Relaxed point defects in Ga9Se9Sb7 (P3)

Each is one defect in a periodic cell, named by the atoms that it adds and removes. Nearby atoms may have rearranged, and its site needn't be the most stable one. Unless it was free, the lattice is the bulk crystal's, which may come from another functional.

Sb in place of one Ga atom (Ga17Sb15Se18, charge -1, atomic moments summing to 0.5 μB), loosely relaxed in r2SCAN+rVV10:
50
Lattice="-5.5649 -9.6387 0 -11.1299 0 0 0 0 -13.7091" pbc="T T T"
Ga -12.853 -5.223 -12.738
Ga -9.324 -5.212 -12.706
Ga -11.112 -8.522 -12.573
Ga -5.542 -5.291 -12.539
Ga -7.457 -2.038 -12.507
Ga -3.638 -2.047 -12.477
Ga -14.803 -8.51 -12.441
Ga -7.41 -8.526 -12.385
Ga -11.171 -1.784 -12.061
Se -3.609 -4.261 -11.45
Se -12.915 -7.354 -11.431
Se -9.304 -7.33 -11.429
Se -7.442 -4.227 -11.423
Se -5.532 -7.399 -11.275
Se -11.099 -4.191 -11.336
Se -5.548 -1.012 -11.347
Se -9.125 -0.907 -11.06
Se -2.016 -0.895 -10.972
Sb -13.593 -6.948 -7.652
Sb -3.308 -2.767 -7.69
Sb -9.607 -8.274 -7.606
Sb -6.421 -5.538 -7.595
Sb -10.388 -4.203 -7.592
Sb -7.213 -1.43 -7.585
Sb -0.065 -0.042 -7.618
Sb -12.846 -4.632 -6.083
Sb -11.982 -8.771 -5.999
Sb -4.81 -7.414 -6.017
Sb -8.787 -6.032 -5.96
Sb -5.6 -3.277 -5.982
Sb -9.612 -1.912 -6.003
Sb -2.463 -0.534 -6.047
Se -11.063 -4.769 -3.077
Se -9.143 -7.655 -2.388
Se -13.021 -7.602 -2.431
Se -3.67 -4.257 -2.418
Se -7.389 -4.249 -2.429
Se -5.508 -1.114 -2.415
Se -9.266 -1.045 -2.43
Se -5.545 -7.515 -2.304
Se -1.683 -1.125 -2.34
Ga -12.8 -5.35 -1.487
Ga -9.363 -5.355 -1.47
Ga -11.104 -8.596 -1.291
Ga -14.819 -8.643 -1.16
Ga -5.541 -5.326 -1.243
Ga -7.442 -2.092 -1.25
Ga -3.613 -2.122 -1.213
Ga -7.343 -8.654 -1.102
Sb -11.169 -2.571 -0.791

Sb in place of one Se atom (Ga18Sb15Se17, charge +1), loosely relaxed in r2SCAN+rVV10:
50
Lattice="-5.5649 -9.6387 0 -11.1299 0 0 0 0 -13.7091" pbc="T T T"
Ga -7.406 -8.582 -12.472
Ga -9.305 -5.322 -12.483
Ga -3.704 -2.174 -12.452
Ga -11.153 -2.147 -12.471
Ga -13.034 -5.359 -12.369
Ga -5.6 -5.362 -12.438
Ga -7.422 -2.124 -12.437
Ga -14.905 -8.598 -12.291
Ga -11.08 -8.599 -12.335
Se -9.21 -7.464 -11.314
Se -11.153 -4.254 -11.294
Se -7.456 -4.266 -11.281
Se -1.863 -1.075 -11.276
Se -5.646 -7.485 -11.22
Se -3.769 -4.271 -11.239
Se -9.317 -1.151 -11.237
Se -5.52 -1.126 -11.25
Sb -12.992 -7.51 -10.925
Sb -13.444 -6.921 -7.943
Sb -3.186 -2.644 -7.906
Sb -9.48 -8.251 -7.765
Sb -6.382 -5.471 -7.846
Sb -10.193 -4.096 -7.798
Sb -7.171 -1.352 -7.846
Sb -11.14 -0.032 -7.806
Sb -4.719 -7.336 -6.368
Sb -12.698 -4.568 -6.444
Sb -11.904 -8.729 -6.267
Sb -5.529 -3.193 -6.265
Sb -9.487 -1.817 -6.174
Sb -2.357 -0.489 -6.162
Sb -8.687 -5.99 -6.144
Se -11.176 -4.291 -2.361
Se -7.431 -4.267 -2.376
Se -3.722 -4.297 -2.355
Se -1.868 -1.074 -2.369
Se -13.009 -7.512 -2.264
Se -9.301 -7.504 -2.322
Se -5.547 -7.505 -2.328
Se -5.567 -1.053 -2.311
Se -9.289 -1.039 -2.31
Ga -7.42 -8.575 -1.182
Ga -9.295 -5.331 -1.199
Ga -5.592 -5.347 -1.169
Ga -3.707 -2.163 -1.168
Ga -11.15 -2.147 -1.181
Ga -7.431 -2.137 -1.16
Ga -11.151 -8.562 -1.094
Ga -13.018 -5.352 -1.11
Ga -14.858 -8.568 -1.046

Sb in place of one Se atom (Ga18Sb15Se17, charge -1), loosely relaxed in r2SCAN+rVV10:
50
Lattice="-5.5649 -9.6387 0 -11.1299 0 0 0 0 -13.7091" pbc="T T T"
Ga -11.12 -8.595 -12.565
Ga -12.991 -5.379 -12.509
Ga -9.259 -5.355 -12.521
Ga -3.71 -2.177 -12.526
Ga -11.12 -2.146 -12.471
Ga -7.411 -2.149 -12.517
Ga -7.348 -8.56 -12.373
Ga -14.917 -8.535 -12.362
Ga -5.572 -5.447 -12.387
Se -12.911 -7.527 -11.355
Se -9.323 -7.495 -11.37
Se -11.131 -4.31 -11.349
Se -3.681 -4.276 -11.325
Se -7.447 -4.247 -11.319
Se -9.236 -1.124 -11.303
Se -5.544 -1.079 -11.343
Se -1.883 -1.142 -11.311
Sb -5.575 -7.5 -10.817
Sb -9.569 -8.263 -7.664
Sb -13.519 -6.86 -7.666
Sb -3.189 -2.746 -7.659
Sb -11.143 -0.043 -7.693
Sb -6.361 -5.462 -7.64
Sb -10.334 -4.147 -7.632
Sb -7.168 -1.382 -7.644
Sb -11.942 -8.732 -6.075
Sb -4.774 -7.39 -6.129
Sb -8.732 -6.007 -6.065
Sb -12.726 -4.604 -6.065
Sb -9.543 -1.876 -6.068
Sb -2.39 -0.47 -6.093
Sb -5.547 -3.201 -6.035
Se -5.558 -1.092 -2.462
Se -13.016 -7.507 -2.397
Se -9.245 -7.528 -2.401
Se -11.118 -4.282 -2.408
Se -7.406 -4.297 -2.411
Se -3.723 -4.318 -2.406
Se -1.84 -1.077 -2.358
Se -9.275 -1.038 -2.356
Se -5.577 -7.509 -2.316
Ga -11.132 -8.593 -1.274
Ga -12.984 -5.364 -1.228
Ga -9.264 -5.37 -1.239
Ga -11.114 -2.152 -1.189
Ga -3.72 -2.17 -1.241
Ga -7.408 -2.148 -1.237
Ga -14.847 -8.56 -1.095
Ga -7.423 -8.588 -1.103
Ga -5.577 -5.357 -1.127

Se in place of one Ga atom (Ga17Sb14Se19, charge -1), loosely relaxed in r2SCAN+rVV10:
50
Lattice="-5.5649 -9.6387 0 -11.1299 0 0 0 0 -13.7091" pbc="T T T"
Ga -14.843 -8.611 -12.679
Ga -9.322 -5.284 -12.682
Ga -7.516 -2.094 -12.727
Ga -11.134 -8.512 -12.628
Ga -13.006 -5.313 -12.64
Ga -5.583 -5.334 -12.573
Ga -7.485 -8.569 -12.47
Ga -3.752 -2.131 -12.412
Ga -11.371 -2.059 -11.935
Se -13.004 -7.469 -11.467
Se -7.462 -4.219 -11.476
Se -5.542 -7.507 -11.431
Se -9.339 -7.382 -11.381
Se -5.681 -1.026 -11.443
Se -11.174 -4.348 -11.293
Se -3.721 -4.316 -11.33
Se -9.25 -1.037 -11.28
Se -2.114 -0.923 -10.984
Sb -13.551 -7.006 -7.61
Sb -6.393 -5.611 -7.565
Sb -10.404 -4.318 -7.624
Sb -7.201 -1.495 -7.572
Sb -9.553 -8.397 -7.48
Sb -3.225 -2.815 -7.514
Sb -0.072 -0.116 -7.514
Sb -4.763 -7.468 -5.966
Sb -12.767 -4.747 -5.973
Sb -9.599 -2.058 -6.011
Sb -11.991 -8.857 -5.935
Sb -8.774 -6.067 -5.941
Sb -5.613 -3.337 -5.942
Sb -2.402 -0.595 -5.847
Se -8.918 -0.833 -2.937
Se -11.073 -4.26 -2.666
Se -9.176 -7.507 -2.47
Se -12.902 -7.372 -2.475
Se -7.364 -4.261 -2.498
Se -3.667 -4.244 -2.432
Se -5.346 -1.07 -2.426
Se -5.556 -7.513 -2.35
Se -1.548 -1.241 -2.129
Ga -7.457 -2.018 -1.495
Ga -14.706 -8.649 -1.411
Ga -12.804 -5.226 -1.366
Ga -9.34 -5.25 -1.422
Ga -11.074 -8.519 -1.349
Ga -5.538 -5.323 -1.284
Ga -7.423 -8.591 -1.192
Ga -3.61 -2.182 -1.131
Se -10.97 -1.462 -0.459

Se in place of one Ga atom (Ga17Sb14Se19, charge -3), relaxed in r2SCAN+rVV10:
50
Lattice="-5.5649 -9.6387 0 -11.1299 0 0 0 0 -13.7091" pbc="T T T"
Se -3.438 -2.285 -13.348
Ga -9.28 -5.365 -12.488
Ga -7.409 -8.86 -12.358
Ga -11.089 -8.832 -12.372
Ga -14.817 -8.61 -12.371
Ga -13.219 -5.267 -12.381
Ga -5.393 -5.275 -12.351
Ga -11.358 -2.061 -12.352
Ga -7.194 -2.069 -12.344
Se -12.905 -7.529 -11.371
Se -9.244 -7.537 -11.394
Se -5.599 -7.51 -11.359
Se -11.184 -4.314 -11.384
Se -7.414 -4.297 -11.333
Se -9.239 -1.164 -11.345
Se -5.568 -1.078 -10.926
Se -3.734 -4.547 -10.815
Se -1.678 -1.005 -10.791
Sb -3.239 -2.618 -7.88
Sb -9.651 -8.097 -7.768
Sb -13.62 -6.768 -7.77
Sb -7.319 -1.264 -7.774
Sb -5.57 -9.491 -7.713
Sb -6.43 -5.475 -7.746
Sb -10.339 -3.978 -7.697
Sb -5.619 -3.126 -6.253
Sb -12.013 -8.652 -6.158
Sb -12.793 -4.462 -6.213
Sb -2.473 -0.336 -6.222
Sb -4.795 -7.205 -6.052
Sb -8.799 -5.884 -6.095
Sb -9.629 -1.738 -6.019
Se -3.712 -4.521 -2.734
Se -5.638 -1.054 -2.666
Se -1.649 -1.033 -2.725
Se -9.24 -7.574 -2.264
Se -12.937 -7.544 -2.257
Se -7.373 -4.295 -2.271
Se -5.569 -7.523 -2.184
Se -11.172 -4.287 -2.249
Se -9.225 -1.132 -2.194
Ga -3.64 -2.221 -1.869
Ga -9.27 -5.382 -1.169
Ga -7.409 -8.785 -1.106
Ga -11.091 -8.748 -1.121
Ga -14.802 -8.603 -1.077
Ga -13.122 -5.328 -1.126
Ga -5.442 -5.302 -1.105
Ga -11.252 -2.1 -1.09
Ga -7.257 -2.126 -1.093

Se in place of one Ga atom (Ga17Sb14Se19, charge -2, atomic moments summing to 0.6 μB), relaxed in r2SCAN+rVV10:
50
Lattice="-5.5649 -9.6387 0 -11.1299 0 0 0 0 -13.7091" pbc="T T T"
Ga -12.906 -5.162 -12.669
Ga -9.364 -5.167 -12.655
Ga -7.552 -1.948 -12.652
Ga -14.826 -8.59 -12.602
Ga -11.106 -8.455 -12.618
Ga -5.57 -5.25 -12.572
Ga -7.431 -8.525 -12.49
Ga -3.671 -2.022 -12.513
Ga -11.175 -1.97 -11.908
Se -12.976 -7.344 -11.517
Se -7.456 -4.126 -11.486
Se -5.524 -7.415 -11.412
Se -9.287 -7.319 -11.42
Se -3.681 -4.21 -11.41
Se -5.6 -0.968 -11.444
Se -11.145 -4.281 -11.166
Se -9.144 -0.891 -11.041
Se -2.018 -0.886 -11.026
Sb -13.584 -7.204 -7.603
Sb -6.423 -5.774 -7.579
Sb -10.408 -4.48 -7.578
Sb -3.275 -3.007 -7.589
Sb -9.621 -8.518 -7.524
Sb -7.223 -1.648 -7.507
Sb -11.217 -0.302 -7.537
Sb -4.814 -7.644 -5.99
Sb -12.822 -4.907 -6.002
Sb -5.61 -3.523 -5.95
Sb -9.636 -2.202 -5.954
Sb -12.009 -8.997 -5.903
Sb -8.781 -6.25 -5.93
Sb -2.472 -0.765 -5.942
Se -8.971 -0.774 -2.953
Se -11.077 -4.31 -2.853
Se -9.169 -7.442 -2.384
Se -12.967 -7.343 -2.38
Se -7.404 -4.169 -2.425
Se -3.678 -4.171 -2.424
Se -1.684 -1.088 -2.392
Se -5.44 -1.015 -2.408
Se -5.558 -7.442 -2.323
Ga -9.409 -5.159 -1.409
Ga -12.776 -5.128 -1.409
Ga -7.545 -1.917 -1.428
Ga -14.787 -8.673 -1.34
Ga -11.089 -8.47 -1.332
Ga -5.544 -5.249 -1.271
Ga -7.39 -8.626 -1.211
Ga -3.565 -2.027 -1.242
Se -10.827 -1.79 -0.449

Se in place of one Sb atom (Ga18Sb13Se19, charge -1), relaxed in r2SCAN+rVV10:
50
Lattice="-5.5649 -9.6387 0 -11.1299 0 0 0 0 -13.7091" pbc="T T T"
Ga -11.125 -8.518 -12.487
Ga -7.42 -8.527 -12.469
Ga -9.276 -5.276 -12.512
Ga -5.587 -5.297 -12.472
Ga -7.415 -2.077 -12.477
Ga -14.831 -8.507 -12.437
Ga -13 -5.311 -12.447
Ga -11.146 -2.079 -12.423
Ga -3.717 -2.105 -12.435
Se -12.959 -7.457 -11.265
Se -9.268 -7.41 -11.329
Se -5.571 -7.441 -11.285
Se -3.734 -4.254 -11.259
Se -11.125 -4.245 -11.285
Se -7.44 -4.208 -11.299
Se -9.265 -1.02 -11.272
Se -5.566 -1.01 -11.273
Se -1.875 -1.011 -11.244
Sb -9.711 -8.586 -7.869
Sb -6.448 -5.579 -7.907
Sb -2.203 -2.98 -7.902
Sb -5.608 -9.531 -7.703
Sb -7.4 -1.533 -7.678
Sb -13.407 -6.926 -7.48
Sb -10.533 -4.075 -7.445
Se -6.025 -3.433 -6.464
Sb -8.636 -6.47 -6.278
Sb -2.408 -0.616 -6.282
Sb -11.912 -9.023 -6.071
Sb -4.875 -7.174 -6.141
Sb -9.709 -1.716 -6
Sb -12.695 -4.757 -5.742
Se -5.564 -7.45 -2.353
Se -12.988 -7.439 -2.378
Se -9.27 -7.444 -2.395
Se -7.418 -4.215 -2.42
Se -3.719 -4.233 -2.362
Se -5.549 -1.034 -2.384
Se -1.856 -1.03 -2.36
Se -11.131 -4.203 -2.338
Se -9.276 -0.998 -2.321
Ga -14.834 -8.495 -1.153
Ga -11.123 -8.522 -1.213
Ga -7.428 -8.524 -1.187
Ga -12.993 -5.305 -1.174
Ga -9.259 -5.294 -1.224
Ga -5.593 -5.296 -1.192
Ga -7.406 -2.093 -1.193
Ga -3.711 -2.1 -1.161
Ga -11.137 -2.07 -1.142

Se in place of one Sb atom (Ga18Sb13Se19, charge -3), relaxed in r2SCAN+rVV10:
50
Lattice="-5.5649 -9.6387 0 -11.1299 0 0 0 0 -13.7091" pbc="T T T"
Ga -11.147 -7.921 -12.568
Ga -3.881 -1.957 -12.56
Ga -7.322 -1.941 -12.583
Ga -7.5 -8.471 -12.47
Ga -5.593 -5.273 -12.479
Ga -14.794 -8.466 -12.401
Ga -9.258 -5.336 -12.437
Ga -11.18 -2.108 -12.436
Ga -13.062 -5.37 -12.345
Se -7.412 -4.081 -11.374
Se -9.271 -1.043 -11.35
Se -5.606 -0.754 -11.363
Se -5.589 -7.44 -11.329
Se -11.137 -4.258 -11.274
Se -3.806 -4.111 -11.316
Se -1.933 -1.012 -11.34
Se -9.102 -7.33 -11.062
Se -13.167 -7.386 -10.974
Sb -6.471 -5.496 -8.015
Sb -9.773 -8.545 -7.863
Sb -2.186 -3.016 -7.897
Sb -5.604 -9.448 -7.801
Sb -7.391 -1.427 -7.643
Sb -10.53 -3.996 -7.368
Sb -13.344 -6.829 -7.329
Se -6.087 -3.401 -6.448
Sb -2.386 -0.583 -6.357
Sb -8.555 -6.481 -6.297
Sb -4.971 -7.106 -6.181
Sb -11.885 -8.988 -5.959
Sb -9.744 -1.557 -6.002
Sb -12.684 -4.612 -5.603
Se -5.576 -1.374 -2.828
Se -9.23 -7.491 -2.493
Se -7.445 -4.342 -2.366
Se -12.876 -7.615 -2.335
Se -5.518 -7.542 -2.303
Se -3.628 -4.415 -2.31
Se -9.302 -1.066 -2.289
Se -1.868 -1.089 -2.341
Se -11.13 -4.33 -2.238
Ga -3.841 -2.152 -1.297
Ga -7.319 -2.145 -1.317
Ga -10.896 -8.936 -1.18
Ga -7.474 -8.552 -1.2
Ga -5.562 -5.368 -1.194
Ga -14.749 -8.551 -1.122
Ga -12.926 -5.543 -1.062
Ga -9.276 -5.481 -1.143
Ga -11.161 -2.16 -1.133
